Relaxed structures: Cmc21 Cs2Se3(010) on Fm-3m NaCl(100)

1 cell of Cs2Se3(010) on 4 of NaCl(100), with [001] along [011]; the film is strained by −1.3% and −3.9% in the plane and +2.2% along its normal. The learned potential PET-MAD placed the film on the substrate, for up to three pairs of terminations. DFT then relaxed up to 6 Å on each side of the interface, with the rest of the substrate held and the rest of the film rigid, and the same atoms of each slab alone.

The interface (28 Cl, 16 Cs, 28 Na and 24 Se atoms), relaxed in r2SCAN+rVV10:
96
Lattice="7.8509 0 0 0 7.8509 0 0 0 56" pbc="T T F"
Cl 1.966 1.96 7.441
Cl 5.891 1.96 7.441
Cl 1.966 5.886 7.441
Cl 5.891 5.886 7.441
Na 0.003 3.925 7.547
Na 3.929 3.925 7.547
Na 0.003 7.85 7.547
Na 3.929 7.85 7.547
Cl 0.003 -0.001 10.286
Cl 3.928 -0.001 10.286
Na 1.974 1.968 10.254
Na 5.899 1.968 10.254
Cl 0.003 3.925 10.286
Cl 3.928 3.925 10.286
Na 1.974 5.893 10.254
Na 5.899 5.893 10.254
Na 0 0 13.053
Na 3.926 0 13.053
Cl 1.963 1.963 13.053
Cl 5.888 1.963 13.053
Na 0 3.926 13.053
Na 3.926 3.926 13.053
Cl 1.963 5.888 13.053
Cl 5.888 5.888 13.053
Cl 0 0 15.828
Cl 3.926 0 15.828
Na 1.963 1.963 15.828
Na 5.888 1.963 15.828
Cl 0 3.926 15.828
Cl 3.926 3.926 15.828
Na 1.963 5.888 15.828
Na 5.888 5.888 15.828
Na 0 0 18.604
Na 3.926 0 18.604
Cl 1.963 1.963 18.604
Cl 5.888 1.963 18.604
Na 0 3.926 18.604
Na 3.926 3.926 18.604
Cl 1.963 5.888 18.604
Cl 5.888 5.888 18.604
Cl 3.931 3.919 21.313
Cl 3.924 7.837 21.316
Na 5.93 1.945 21.362
Na 1.921 1.956 21.444
Na 1.915 5.874 21.352
Cl 7.841 3.914 21.475
Na 5.931 5.884 21.452
Cl 0.001 7.84 21.471
Na 3.948 3.893 23.922
Na 3.899 7.816 23.928
Cl 5.871 1.92 24.136
Cl 1.958 5.852 24.107
Cl 2.078 1.958 24.34
Cl 5.762 5.87 24.423
Na 7.822 3.863 24.565
Na 0.031 7.828 24.608
Cs 2.871 5.362 27.248
Cs 4.844 1.455 27.305
Se 0.079 7.554 27.742
Se 7.725 3.542 27.79
Se 1.276 1.685 28.297
Se 5.388 5.423 29.564
Se 4.045 3.531 30.117
Se 4.015 7.299 30.115
Cs 0.986 5.415 30.821
Cs 6.884 1.469 30.972
Cs 2.882 1.492 32.88
Cs 4.978 5.427 33.085
Se 0.079 3.527 33.933
Se 0.117 7.295 33.93
Se 1.466 5.399 34.446
Se 5.389 1.477 35.387
Se 4.039 3.374 35.898
Se 4.001 7.457 35.897
Cs 1.053 1.501 36.747
Cs 6.806 5.42 36.944
Cs 2.882 5.418 38.751
Cs 4.978 1.502 38.956
Se 0.117 3.369 39.801
Se 0.079 7.452 39.804
Se 1.466 1.473 40.317
Se 5.389 5.402 41.258
Se 4.001 3.532 41.768
Se 4.039 7.299 41.769
Cs 1.053 5.426 42.618
Cs 6.806 1.494 42.816
Cs 2.909 1.489 44.636
Cs 4.969 5.416 44.79
Se 0.093 3.524 45.721
Se 0.087 7.321 45.727
Se 1.471 5.423 46.193
Se 5.376 1.502 47.193
Se 3.997 3.395 47.631
Se 4.004 7.457 47.627
Cs 1.184 1.494 48.492
Cs 6.661 5.415 48.561

The strained slab of Cmc21 Cs2Se3(010) alone (16 Cs and 24 Se atoms), relaxed in r2SCAN+rVV10:
40
Lattice="7.8509 0 0 0 7.8509 0 0 0 34.56" pbc="T T F"
Cs 2.767 5.386 6.617
Cs 5.084 1.463 6.687
Se 0.058 3.363 7.484
Se 0.063 7.417 7.484
Se 1.439 1.466 7.922
Se 5.413 5.39 8.959
Se 4.025 3.499 9.435
Se 4.02 7.278 9.431
Cs 1.037 5.383 10.328
Cs 6.85 1.456 10.478
Cs 2.879 1.463 12.312
Cs 4.976 5.397 12.518
Se 0.077 3.497 13.365
Se 0.115 7.265 13.362
Se 1.464 5.369 13.878
Se 5.387 1.447 14.819
Se 4.037 3.344 15.33
Se 3.999 7.427 15.329
Cs 1.051 1.471 16.179
Cs 6.804 5.39 16.377
Cs 2.879 5.388 18.183
Cs 4.976 1.472 18.389
Se 0.115 3.339 19.233
Se 0.077 7.422 19.236
Se 1.464 1.443 19.749
Se 5.387 5.373 20.691
Se 3.999 3.502 21.201
Se 4.037 7.269 21.201
Cs 1.051 5.396 22.051
Cs 6.804 1.464 22.248
Cs 2.907 1.459 24.068
Cs 4.967 5.386 24.222
Se 0.091 3.494 25.153
Se 0.084 7.291 25.159
Se 1.469 5.393 25.625
Se 5.374 1.473 26.625
Se 3.995 3.365 27.063
Se 4.002 7.427 27.059
Cs 1.182 1.464 27.924
Cs 6.659 5.385 27.993
